Relaxed structures: amorphous SiO2/HfO2 with an oxide layer of 75% Ta and 25% Te

Each slab has the added oxide between SiO2 below and HfO2 above. Learned potentials melted, quenched and relaxed it. DFT then relaxed only its middle, for up to 12 steps.

A slab (Hf24O115Si24Ta6Te2), relaxed in r2SCAN:
171
Lattice="10.5 0 0 0 10.5 0 0 0 30" pbc="T T F"
O 3.78 10.468 5.248
O 1.109 0.936 5.327
O 9.047 0.356 5.537
O 6.567 9.819 5.507
O 8.426 7.992 5.665
Si 2.573 0.771 6.007
Si 8.095 9.594 6.039
Si 10.237 1.318 6.162
O 10.096 2.97 6.172
O 6.473 6.124 6.163
Si 5.128 10.182 6.172
O 3.135 2.263 6.346
O 8.878 5.301 6.411
Si 7.968 6.648 6.521
O 5.051 3.951 6.691
O 5.435 1.147 6.854
Si 4.541 2.48 7.142
Si 9.962 4.317 7.134
O 4.681 8.892 7.057
Si 5.628 5.337 7.314
O 0.673 5.413 7.413
O 2.347 10.496 7.443
O 10.433 0.871 7.716
O 8.275 9.634 7.652
O 2.32 7.533 7.832
O 4.578 6.407 7.922
O 7.896 7.128 8.09
Si 3.906 7.888 8.071
Si 0.96 6.769 8.307
O 10.276 7.886 8.295
Si 1.273 0.52 8.547
O 6.603 4.826 8.513
O 9.624 3.639 8.581
Si 8.754 8.41 8.603
O 4.354 2.448 8.748
O 1.933 1.765 9.402
O 4.277 8.444 9.512
O 0.912 9.945 9.717
Si 3.185 2.72 9.835
O 2.674 4.263 9.85
O 1.213 6.384 9.879
Si 6.722 5.123 10.088
O 8.445 8.636 10.14
Si 9.369 3.862 10.168
O 8.301 5.054 10.428
O 6.096 6.567 10.428
Si 1.575 5.073 10.749
Si 5.13 7.806 10.713
O 8.835 2.541 10.869
O 5.912 4.033 10.942
O 0.261 4.162 10.886
O 7.797 0.345 11.251
O 3.796 2.536 11.347
O 6.049 8.98 11.309
Si 0.815 9.891 11.345
Si 7.621 9.274 11.384
O 3.985 7.456 11.781
O 10.393 0.618 11.874
Si 8.917 1.307 11.883
O 0.22 8.485 11.903
O 2.312 9.928 11.979
Si 5.05 3.299 12.094
O 2.022 5.314 12.304
O 5.94 2.18 12.828
O 8.241 8.713 12.757
O 9.497 6.447 13.131
Si 9.679 8.029 13.094
Ta 3.357 8.742 13.058
O 4.56 4.428 13.202
O 8.48 1.653 13.395
Te 2.007 3.988 13.792
O 4.559 9.799 13.817
Si 7.134 2.42 13.915
O 7.468 4 13.948
O 0.153 3.846 13.982
Te 5.665 5.911 14.12
O 4.249 7.252 14.322
O 10.23 8.659 14.486
Hf 9.138 5.123 14.565
O 2.319 8.82 14.711
O 2.353 5.229 15.129
O 6.671 1.868 15.363
O 7.527 6.25 15.378
Si 0.896 8.912 15.564
O 3.919 2.583 15.657
O 10.277 5.938 15.838
Ta 4.274 8.887 15.83
O 5.35 5.33 15.872
O 6.112 8.765 15.861
O 0.853 10.414 16.192
Ta 5.273 2.081 16.676
O 8.496 4.297 16.741
O 1.079 7.875 16.747
Hf 1.401 5.88 16.809
O 8.839 10.248 16.773
O 4.016 10.436 16.789
O 3.753 7.537 16.987
Ta 7.016 5.471 17.087
O 0.7 3.961 17.438
Hf 7.183 9.461 17.4
O 5.903 3.672 17.584
Ta 10.376 0.328 17.764
O 7.797 7.21 17.767
O 6.158 0.618 17.866
O 9.344 2.005 18.265
Ta 9.651 3.828 18.409
O 1.313 1.318 18.508
O 4.084 2.141 18.492
O 2.845 5.568 18.566
O 5.532 5.857 18.676
O 0.112 6.03 18.706
O 5.529 8.805 18.747
O 0.147 9.231 18.828
Hf 4.312 0.185 19.041
Hf 3.988 7.37 19.017
O 2.982 9.148 18.981
Hf 4.265 4.031 19.063
O 8.016 4.88 19.104
Hf 9.314 7.608 19.211
O 8.134 9.411 19.271
O 2.604 3.781 20.332
O 10.498 3.799 20.313
Hf 1.433 5.58 20.261
Hf 1.512 1.978 20.376
Hf 6.68 5.648 20.407
Hf 1.533 9.244 20.416
O 2.571 7.241 20.497
Hf 6.625 8.962 20.474
O 2.829 0.506 20.576
O 7.92 7.247 20.62
O 5.446 0.088 20.731
O 5.346 4.097 20.713
O 5.323 7.297 20.818
O 0.095 7.436 20.833
O 0.246 0.37 20.888
O 1.28 2.087 22.484
O 6.533 2.087 22.49
O 1.283 5.583 22.483
O 6.532 5.588 22.491
O 1.282 9.084 22.484
O 6.535 9.084 22.489
O 4.007 2.089 22.686
O 9.253 2.088 22.678
O 4.006 5.59 22.685
O 9.255 5.59 22.677
O 4.005 9.091 22.686
O 9.257 9.088 22.678
Hf 5.121 0.339 22.978
Hf 10.37 0.339 22.966
Hf 5.121 3.841 22.975
Hf 10.37 3.838 22.964
Hf 5.119 7.341 22.977
Hf 10.371 7.339 22.965
Hf 2.534 2.088 24.071
Hf 7.787 2.086 24.072
Hf 2.533 5.586 24.071
Hf 7.789 5.589 24.072
Hf 2.532 9.087 24.072
Hf 7.789 9.085 24.072
O 1.241 0.338 24.439
O 6.495 0.337 24.447
O 1.24 3.839 24.439
O 6.494 3.841 24.447
O 1.24 7.338 24.439
O 6.493 7.343 24.447
O 3.681 0.339 24.501
O 8.936 0.337 24.494
O 3.682 3.839 24.499
O 8.934 3.839 24.491
O 3.679 7.339 24.5
O 8.937 7.337 24.495

A slab (Hf24O115Si24Ta6Te2), relaxed in r2SCAN:
171
Lattice="10.5 0 0 0 10.5 0 0 0 30" pbc="T T F"
O 0.8 4.905 5.323
O 2.121 7.28 5.307
O 3.674 9.359 5.612
O 4.831 1.484 5.717
O 0.813 2.128 5.668
O 10.127 7.461 5.678
O 3.021 3.514 5.784
Si 0.868 6.426 5.891
O 6.137 9.443 5.947
Si 1.425 3.586 6.072
O 0.05 10.174 6.081
Si 4.831 10.38 6.191
Si 3.241 7.932 6.279
Si 4.372 2.923 6.472
O 5.405 4.219 6.457
O 4.287 6.705 6.463
Si 9.913 8.779 6.632
O 6.742 6.724 6.7
Si 0.687 0.964 6.818
Si 6.857 8.357 6.944
O 8.355 8.876 6.862
Si 5.452 5.758 7.07
O 1.055 6.288 7.509
O 2.126 0.716 7.561
O 1.073 3.748 7.647
O 2.691 8.242 7.796
O 4.603 10.493 7.783
O 10.264 1.556 8.042
O 4.023 2.496 8.015
O 0.096 8.623 8.094
Si 3.498 0.993 8.413
Si 1.317 7.613 8.399
O 6.269 8.581 8.429
O 5.309 5.519 8.677
Si 0.381 2.865 8.801
O 9.731 3.73 9.532
O 1.486 2.444 9.885
O 7.346 4.541 9.945
O 1.368 7.057 9.93
O 3.479 0.691 9.961
Si 6.383 8.679 10.021
Si 6.166 5.637 10.061
O 6.724 7.136 10.427
O 7.49 9.806 10.418
O 8.105 1.979 10.477
Si 8.483 3.568 10.54
O 4.978 9.131 10.734
Si 3.933 10.271 11.181
Si 8.018 0.578 11.287
Si 1.879 3.051 11.343
O 1.196 4.556 11.35
O 5.247 5.252 11.31
Si 1.071 6.198 11.287
O 3.469 3.351 11.382
O 10.033 6.449 11.793
O 2.545 9.784 11.893
O 9.408 0.194 12.021
O 8.768 4.064 12.083
O 4.471 0.785 12.326
Si 4.536 4.174 12.252
O 2.2 6.69 12.36
O 7.024 0.848 12.512
O 1.487 1.988 12.487
O 5.622 3.102 12.825
Si 5.704 1.511 13.098
Ta 9.265 5.469 13.29
Te 2.209 0.213 13.531
O 3.907 4.998 13.491
Si 9.574 10.179 13.552
O 0.621 9.622 13.654
O 8.451 9.041 13.838
O 7.835 6.591 13.907
O 0.455 5.808 14.099
Te 2.394 6.001 14.178
O 3.483 9.336 14.288
O 5.619 1.084 14.623
O 9.418 0.76 14.731
Si 7.52 8.029 14.674
O 5.954 8.456 14.836
O 9.15 4.29 14.871
O 2.235 4.238 15.155
Si 4.505 8.995 15.489
O 6.008 3.36 16.017
O 8.1 7.89 16.201
O 3.807 7.767 16.295
Hf 5.634 1.383 16.547
O 0.48 2.515 16.641
Hf 9.376 0.898 16.679
O 3.613 2.241 16.719
Ta 9.516 4.062 16.692
O 4.631 10.131 16.659
Ta 2.214 3.429 16.83
O 8.395 2.596 16.927
O 7.44 0.278 17.081
O 0.625 5.037 17.118
O 7.941 5.311 17.115
Ta 6.006 4.69 17.231
O 4.037 4.985 17.159
O 0.392 10.278 17.446
O 5.963 6.718 17.745
Hf 3.82 6.769 17.931
Ta 7.902 7.171 17.945
O 5.645 1.304 18.733
O 8.59 8.851 18.716
O 2.141 3.866 18.791
O 6.032 3.918 18.832
O 9.556 6.615 18.752
O 2.015 6.697 18.763
O 2.364 1.25 18.944
O 9.582 3.872 18.873
O 9.361 0.968 19.017
O 2.377 9.305 19.101
O 5.742 9.252 19.087
Hf 7.406 0.059 19.154
Ta 0.781 0.166 19.229
Hf 0.578 5.269 19.263
Hf 4.063 0.06 19.358
O 7.401 6.901 19.978
O 4.167 6.973 19.994
Hf 9.215 2.68 20.455
Hf 2.411 2.752 20.504
Hf 5.814 2.816 20.523
Hf 2.269 7.851 20.478
Hf 9.278 7.873 20.495
O 7.458 1.511 20.563
O 0.592 1.572 20.636
Hf 5.816 7.966 20.596
O 0.375 9.314 20.679
O 4.111 1.475 20.756
O 0.52 6.774 20.809
O 7.578 3.94 21.035
O 4.061 3.982 20.984
O 0.647 4.075 20.97
O 4.037 9.284 21.03
O 7.593 9.271 21.006
O 2.306 2.872 22.616
O 5.803 2.873 22.617
O 9.305 2.868 22.62
O 2.305 8.12 22.631
O 5.804 8.121 22.632
O 9.305 8.117 22.63
O 2.306 0.146 22.819
O 5.808 0.146 22.821
O 9.306 0.141 22.824
O 2.305 5.398 22.816
O 5.811 5.398 22.821
O 9.308 5.396 22.817
Hf 0.556 4.283 23.102
Hf 4.057 4.286 23.102
Hf 7.558 4.284 23.105
Hf 0.557 9.531 23.115
Hf 4.056 9.533 23.115
Hf 7.555 9.531 23.117
Hf 2.307 1.622 24.201
Hf 5.807 1.622 24.202
Hf 9.307 1.617 24.203
Hf 2.307 6.865 24.211
Hf 5.808 6.867 24.212
Hf 9.308 6.864 24.211
O 0.557 0.474 24.633
O 4.057 0.475 24.632
O 7.557 0.472 24.637
O 0.559 2.912 24.572
O 4.053 2.914 24.572
O 7.552 2.91 24.574
O 0.556 5.718 24.632
O 4.056 5.719 24.631
O 7.562 5.718 24.635
O 0.557 8.159 24.587
O 4.055 8.159 24.587
O 7.552 8.158 24.588

A slab (Hf24O115Si24Ta6Te2), relaxed in r2SCAN:
171
Lattice="10.5 0 0 0 10.5 0 0 0 30" pbc="T T F"
O 8.537 1.519 5.337
O 7.318 6.586 5.439
O 7.627 9.33 5.373
O 8.149 4.062 5.612
O 9.685 7.836 5.569
O 0.241 3.421 5.68
O 1.026 5.926 5.843
Si 9.214 2.897 5.996
O 5.529 4.662 5.984
Si 8.112 7.9 6.003
Si 7.677 0.293 6.068
O 2.837 4.144 6.231
Si 7.079 5.138 6.173
Si 0.442 7.311 6.422
O 6.146 0.677 6.501
Si 1.261 4.443 6.481
O 1.574 8.473 6.688
Si 4.309 4.074 6.91
O 4.557 2.524 7.222
O 8.451 0.153 7.486
O 9.367 2.627 7.594
O 7.882 7.853 7.624
Si 5.653 1.527 7.82
O 7.405 5.312 7.765
O 10.353 6.924 7.873
O 3.285 7.091 7.985
O 0.984 4.418 8.101
Si 2.449 8.462 8.071
O 4.376 4.827 8.344
Si 8.473 1.536 8.354
O 7.002 2.208 8.424
O 3.362 9.729 8.419
Si 7.291 6.694 8.613
O 5.745 7.101 8.762
Si 4.351 6.326 8.92
O 5.19 0.71 9.127
O 1.464 8.437 9.344
Si 0.145 7.518 9.378
Si 3.812 0.109 9.694
O 9.049 0.901 9.733
Si 0.777 4.589 9.691
O 2.772 1.319 9.938
O 9.554 8.594 9.955
O 7.865 6.528 10.119
O 0.55 6.149 10.163
O 9.934 3.894 10.306
O 2.042 3.826 10.38
O 3.765 6.373 10.384
Si 9.141 10.034 10.618
Si 2.496 2.434 11.076
O 4.014 9.757 11.06
O 7.729 9.841 11.393
O 5.905 5.652 11.733
Si 7.412 6.243 11.675
O 10.247 10.402 11.744
Si 9.566 3.975 11.891
Si 4.353 6.14 11.856
O 1.327 1.9 12.043
O 3.813 2.547 12.024
O 8.341 5.007 12.192
O 9.268 2.426 12.325
Si 4.284 9.151 12.542
Si 10.444 1.297 12.564
O 3.348 5.149 12.568
O 4.423 7.567 12.563
O 7.53 7.584 12.621
O 0.299 4.539 12.785
Si 7.313 9.227 12.846
O 5.738 9.655 13.094
O 1.533 7.047 13.2
Si 3.831 2.729 13.648
O 3.044 9.466 13.572
Ta 1.811 5.112 13.814
O 10.415 0.881 14.121
Te 1.329 8.682 14.054
O 8.131 9.887 14.086
O 2.426 3.316 14.195
O 5.016 3.689 14.232
O 4.152 1.27 14.299
O 3.5 5.852 15.019
O 9.159 2.917 15.092
Ta 8.768 1.016 15.202
O 6.884 1.505 15.504
Te 8.708 4.686 15.479
O 1.005 5.452 15.453
Ta 5.172 4.989 15.626
O 6.197 6.651 15.576
Ta 5.247 0.678 15.729
O 1.61 8.164 15.801
O 6.947 4.244 15.989
O 5.894 9.454 16.043
Hf 2.44 6.454 16.68
Ta 6.732 7.934 16.847
O 9.238 0.644 16.864
O 8.538 7.805 17.061
O 4.36 1.126 17.215
O 4.314 4.636 17.186
O 9.332 4.746 17.175
O 3.874 7.671 17.23
O 2.12 5.68 18.493
O 6.286 7.38 18.516
O 0.035 2.636 18.942
O 2.748 2.566 18.946
O 8.029 2.65 18.875
O 7.97 9.779 18.861
O 2.82 9.937 18.926
O 0.022 9.704 18.956
O 5.278 9.931 18.999
O 5.203 2.692 19.059
Hf 9.31 4.275 19.118
O 10.074 6.274 19.124
Hf 4.075 8.218 19.119
Hf 9.196 0.956 19.167
Hf 9.237 8.135 19.183
Ta 3.956 1.023 19.334
Hf 3.856 4.349 19.271
O 4.502 6.213 19.542
O 7.611 4.779 20.119
O 2.421 7.868 20.306
Hf 6.644 2.782 20.413
Hf 1.221 6.176 20.381
Hf 1.379 9.708 20.448
Hf 1.351 2.67 20.483
Hf 6.306 6.315 20.483
Hf 6.68 9.742 20.466
O 7.775 7.87 20.561
O 7.764 0.994 20.699
O 2.434 4.463 20.717
O 2.58 0.97 20.796
O 10.49 0.945 20.88
O 5.196 1.014 20.902
O 5.258 4.389 20.949
O 10.423 4.4 20.888
O -0.001 8.043 20.925
O 5.24 8.155 20.941
O 1.133 2.732 22.591
O 6.38 2.737 22.57
O 1.131 6.237 22.594
O 6.378 6.241 22.573
O 1.132 9.739 22.592
O 6.378 9.748 22.569
O 3.851 2.739 22.774
O 9.105 2.734 22.778
O 3.849 6.241 22.77
O 9.106 6.238 22.781
O 3.849 9.74 22.772
O 9.105 9.737 22.776
Hf 4.968 0.99 23.053
Hf 10.223 0.986 23.073
Hf 4.967 4.49 23.054
Hf 10.22 4.486 23.076
Hf 4.966 7.992 23.052
Hf 10.221 7.988 23.075
Hf 2.387 2.736 24.173
Hf 7.628 2.735 24.159
Hf 2.388 6.238 24.173
Hf 7.628 6.238 24.16
Hf 2.387 9.738 24.174
Hf 7.629 9.739 24.158
O 6.336 0.994 24.53
O 1.091 4.487 24.55
O 6.335 4.492 24.527
O 6.336 7.997 24.523
O 1.092 0.99 24.55
O 3.537 0.987 24.59
O 8.778 0.985 24.592
O 3.535 4.49 24.588
O 8.774 4.485 24.591
O 1.092 7.989 24.55
O 3.536 7.988 24.589
O 8.776 7.989 24.593

A slab (Hf24O115Si24Ta6Te2), relaxed in r2SCAN:
171
Lattice="10.5 0 0 0 10.5 0 0 0 30" pbc="T T F"
O 0.289 7.352 5.386
O 8.168 8.371 5.384
O 7.539 0.433 5.544
O 5.524 9.154 5.516
O 8.546 5.795 5.593
O 2.95 8.216 5.591
O 7.878 3.098 5.92
Si 9.219 7.242 5.919
Si 7.068 9.426 5.986
O 3.415 0.221 6.246
Si 4.06 9.236 6.245
O 9.895 1.526 6.313
O 10.325 4.081 6.291
Si 1.636 7.568 6.312
Si 8.265 1.59 6.421
O 1.94 2.366 6.439
Si 8.732 4.411 6.412
Si 0.412 2.685 6.856
O 2.099 6.208 7.085
Si 2.875 1.327 7.29
O 9.375 7.399 7.536
O 1.203 8.597 7.502
O 7.112 9.356 7.618
O 4.313 8.902 7.796
O 4.19 2.051 7.936
O 7.849 1.303 8
O 8.316 4.594 7.956
O 9.588 9.929 8.25
Si 10.303 8.498 8.299
O 1.874 0.763 8.48
O 0.317 2.795 8.485
O 5.764 4.244 8.485
O 3.12 4.274 8.51
Si 2.657 5.803 8.559
Si 8.041 10.284 8.585
Si 4.426 3.384 8.838
O 3.954 6.67 9.015
Si 7.228 4.51 9.121
Si 4.094 8.28 9.25
Si 1.004 1.735 9.507
O 1.462 5.879 9.633
O 10.456 8.043 9.842
O 7.396 5.907 9.959
O 2.771 8.8 10.067
O 7.806 9.927 10.136
O 7.539 3.326 10.18
O 5.346 8.734 10.17
O 10.355 1.01 10.411
O 4.525 3.014 10.391
O 1.918 2.489 10.602
Si 0.595 6.781 10.638
O 9.884 5.849 11.176
Si 8.278 6.101 11.31
O 4.654 0.525 11.404
Si 7.972 9.281 11.636
Si 5.14 9.482 11.616
Si 4.701 2.108 11.706
Si 2.496 8.65 11.688
Si 7.533 3.249 11.802
O 1.56 7.314 11.829
O 8.164 7.661 11.755
Si 9.842 1.091 11.947
O 8.791 2.302 12.177
O 6.136 2.587 12.295
O 7.777 4.836 12.284
O 3.996 8.576 12.334
O 9.169 10.159 12.32
O 6.558 9.548 12.37
O 1.774 9.891 12.387
Te 1.725 3.239 12.475
O 3.437 2.456 12.737
O 0.648 1.49 12.963
O 2.248 4.264 14.116
Ta 1.565 10.396 14.283
O 0.4 9.021 14.568
O 3.396 10.24 14.642
O 7.14 3.248 14.681
O 9.898 3.584 14.764
O 5.372 8.428 15.024
Te 8.209 4.755 15.077
O 5.935 0.585 15.303
O 3.185 6.884 15.257
O 6.482 5.771 15.431
O 1.036 1.276 15.5
Si 4.814 9.885 15.484
Ta 2.266 5.249 15.734
O 0.639 6.371 15.883
O 8.749 1.374 16.028
Ta 5.03 6.78 16.016
Ta 6.798 2.013 16.234
Ta 10.232 2.458 16.255
Ta 0.018 8.11 16.38
O 4.021 5.011 16.535
O 8.728 8.666 16.611
O 1.267 3.897 16.759
O 8.375 3.917 16.784
O 5.322 2.876 16.879
O 1.33 9.25 16.919
O 4.43 9.825 16.996
O 5.455 7.322 17.711
O 7.282 1.931 18.153
O 10.127 2.489 18.264
O 10.313 7.694 18.348
Hf 4.537 3.919 18.492
O 2.931 2.682 18.568
Hf 8.406 9.116 18.61
O 6.501 4.784 18.696
O 9.962 4.989 18.748
O 2.832 5.2 18.662
O 2.942 7.902 18.687
O 6.577 9.909 18.68
O 10.042 10.294 18.672
Hf 4.599 9.12 18.835
Hf 1.259 3.849 18.939
Hf 8.28 3.785 18.924
O 2.937 10.419 18.898
Hf 1.335 9.128 19.043
O 8.097 7.486 19.736
O 5.029 2.363 19.849
Hf 6.623 1.045 20.026
Hf 3.137 1.381 20.147
Hf 6.406 6.269 20.133
Hf 10.006 6.45 20.116
Hf 10.039 1.184 20.156
Hf 2.997 6.523 20.166
O 4.897 7.604 20.287
O 1.214 2.386 20.355
O 8.319 2.378 20.37
O 4.668 5.064 20.509
O 1.178 7.63 20.468
O 8.318 10.296 20.544
O 1.218 5.119 20.604
O 8.231 5.112 20.611
O 4.827 10.418 20.567
O 1.159 10.372 20.668
O 3.001 1.002 22.249
O 6.497 0.998 22.248
O 10 0.996 22.248
O 2.993 6.25 22.244
O 6.5 6.247 22.246
O 10.002 6.247 22.246
O 2.998 3.723 22.439
O 6.5 3.722 22.439
O 10 3.718 22.435
O 3 8.975 22.44
O 6.499 8.971 22.438
O 10 8.971 22.437
Hf 1.248 4.841 22.728
Hf 4.749 4.839 22.727
Hf 8.251 4.838 22.728
Hf 1.25 10.091 22.731
Hf 4.75 10.092 22.732
Hf 8.25 10.089 22.73
Hf 2.999 2.256 23.832
Hf 6.499 2.254 23.831
Hf 10 2.254 23.83
Hf 2.998 7.504 23.828
Hf 6.499 7.504 23.828
Hf 10 7.503 23.829
O 1.25 0.963 24.203
O 4.75 0.964 24.204
O 8.249 0.962 24.2
O 1.249 6.212 24.202
O 4.745 6.214 24.195
O 8.251 6.213 24.198
O 1.247 3.405 24.257
O 4.749 3.406 24.257
O 8.251 3.405 24.258
O 1.248 8.655 24.258
O 4.75 8.654 24.257
O 8.249 8.653 24.257

A slab (Hf24O115Si24Ta6Te2), relaxed in r2SCAN:
171
Lattice="10.5 0 0 0 10.5 0 0 0 30" pbc="T T F"
O 8.62 4.161 5.283
O 0.747 5.16 5.441
O 5.714 4.137 5.475
O 2.702 7.331 5.568
O 5.277 7.773 5.755
O 3.892 2.138 5.903
O 7.341 6.293 5.892
Si 7.195 4.681 5.953
Si 10.064 4.243 6.103
O 3.81 9.864 6.08
O 3.202 4.806 6.191
Si 2.022 5.938 6.158
Si 4.367 3.67 6.326
Si 3.845 8.242 6.323
O 0.061 2.708 6.452
O 7.486 8.92 6.541
Si 6.628 7.547 6.609
O 9.301 0.423 6.721
Si 3.911 0.792 6.861
Si 8.727 9.537 7.372
O 7.202 4.192 7.491
O 1.394 6.51 7.54
O 9.757 8.275 7.454
Si 9.943 1.676 7.576
O 9.688 4.899 7.554
O 2.667 0.768 7.872
O 5.21 1.019 7.857
O 4.679 3.568 7.915
O 3.847 7.892 7.927
O 6.277 7.185 8.176
Si 0.535 7.675 8.261
Si 8.517 4.153 8.411
O 8.979 2.593 8.528
O 1.433 8.998 8.505
O 0.371 0.977 8.707
Si 5.148 2.332 8.844
O 8.257 10.079 8.823
Si 1.675 0.043 8.909
Si 4.896 7.31 9.033
O 6.569 2.538 9.55
O 8.166 5.117 9.607
O 4.294 5.825 9.556
O 0.308 6.984 9.738
O 4.035 2.975 10.028
O 1.933 4.812 10.26
Si 3.587 4.562 10.405
O 5.332 8.01 10.422
Si 8.45 10.156 10.426
O 2.38 10.467 10.357
Si 0.813 5.871 10.84
O 7.698 8.884 11.033
O 9.953 10.066 10.999
O 7.942 1.044 11.062
Si 7.098 2.397 11.074
Si 8.321 5.18 11.195
O 9.911 5.284 11.469
Si 6.575 7.848 11.48
O 7.858 3.694 11.675
O 7.308 6.38 11.668
Si 2.558 10.233 11.943
O 5.826 2.212 11.991
O 3.953 4.718 12
O 1.533 6.47 12.157
O 4.002 0.336 12.331
O 1.221 0.365 12.649
O 2.612 8.718 12.56
Si 10.29 10.05 12.607
O 5.988 8.389 12.885
O 0.022 8.49 12.957
Si 4.947 1.432 13.058
Si 1.43 7.731 13.142
O 9.114 0.065 13.581
O 3.95 2.522 13.683
Ta 4.059 4.441 13.927
O 5.987 0.8 14.135
O 4.662 6.29 14.204
Ta 5.363 7.943 14.604
O 1.501 7.216 14.69
Hf 7.799 0.693 14.92
O 2.554 4.584 14.948
O 1.551 1.869 15.014
O 5.51 4.016 15.137
Te 2.933 0.402 15.222
O 8.83 2.288 15.293
O 4.111 9.072 15.281
O 1.406 9.793 15.266
O 6.918 7.995 15.593
Ta 0.09 2.224 16.077
O 9.82 8.35 16.223
Te 1.194 8.128 16.375
O 7.571 10.418 16.72
O 0.611 3.79 16.828
O 3.188 6.532 16.823
Ta 2.365 4.955 16.935
O 3.368 0.688 16.993
Ta 5.802 4.025 17.043
O 7.089 5.381 17.13
O 0.125 0.822 17.226
Hf 8.067 8.476 17.223
O 3.841 3.837 17.292
O 0.651 6.27 17.335
O 6.473 2.374 17.556
O 6.483 7.892 18.465
Hf 7.255 0.849 18.834
O 8.976 7.193 18.768
O 8.813 9.789 18.804
O 9.014 1.897 18.949
O 1.779 4.797 18.945
O 5.56 4.771 18.935
Hf 3.484 0.617 19.02
O 1.853 1.901 19.025
O 8.978 4.727 19.019
O 1.891 9.788 18.992
O 5.429 10.369 18.972
Ta 0.075 5.843 19.141
Hf 7.213 5.994 19.165
Hf 0.198 0.763 19.313
O 3.957 2.241 20.147
O 3.884 7.622 20.13
O 0.504 7.368 20.207
O 6.975 2.249 20.32
Hf 5.584 8.703 20.274
Hf 2.019 3.398 20.432
Hf 8.884 3.267 20.468
Hf 5.367 3.577 20.527
Hf 2.215 8.537 20.514
Hf 8.884 8.616 20.474
O 0.175 2.247 20.773
O 7.195 7.406 20.763
O 7.306 10.002 20.828
O 7.231 4.738 20.92
O 0.2 4.771 20.872
O 0.06 9.918 20.907
O 3.652 10.058 20.905
O 3.637 4.619 21.005
O 1.945 3.572 22.564
O 5.444 3.577 22.561
O 8.952 3.572 22.564
O 1.949 8.821 22.572
O 5.448 8.825 22.569
O 8.957 8.82 22.572
O 1.944 0.849 22.767
O 8.949 0.847 22.766
O 5.446 0.851 22.761
O 1.947 6.099 22.765
O 5.448 6.103 22.757
O 8.949 6.1 22.761
Hf 0.198 4.987 23.049
Hf 3.698 4.989 23.045
Hf 7.197 4.99 23.044
Hf 0.198 10.235 23.058
Hf 3.695 10.237 23.054
Hf 7.196 10.238 23.053
Hf 5.445 2.327 24.146
Hf 8.947 2.324 24.15
Hf 1.945 2.326 24.152
Hf 1.948 7.572 24.156
Hf 5.45 7.573 24.151
Hf 8.951 7.571 24.155
O 0.196 3.62 24.525
O 3.695 3.622 24.52
O 7.194 3.62 24.516
O 0.201 8.867 24.534
O 3.697 8.869 24.528
O 7.199 8.869 24.525
O 0.195 1.179 24.58
O 3.696 1.181 24.576
O 7.194 1.18 24.574
O 0.197 6.425 24.577
O 3.701 6.426 24.573
O 7.198 6.427 24.572
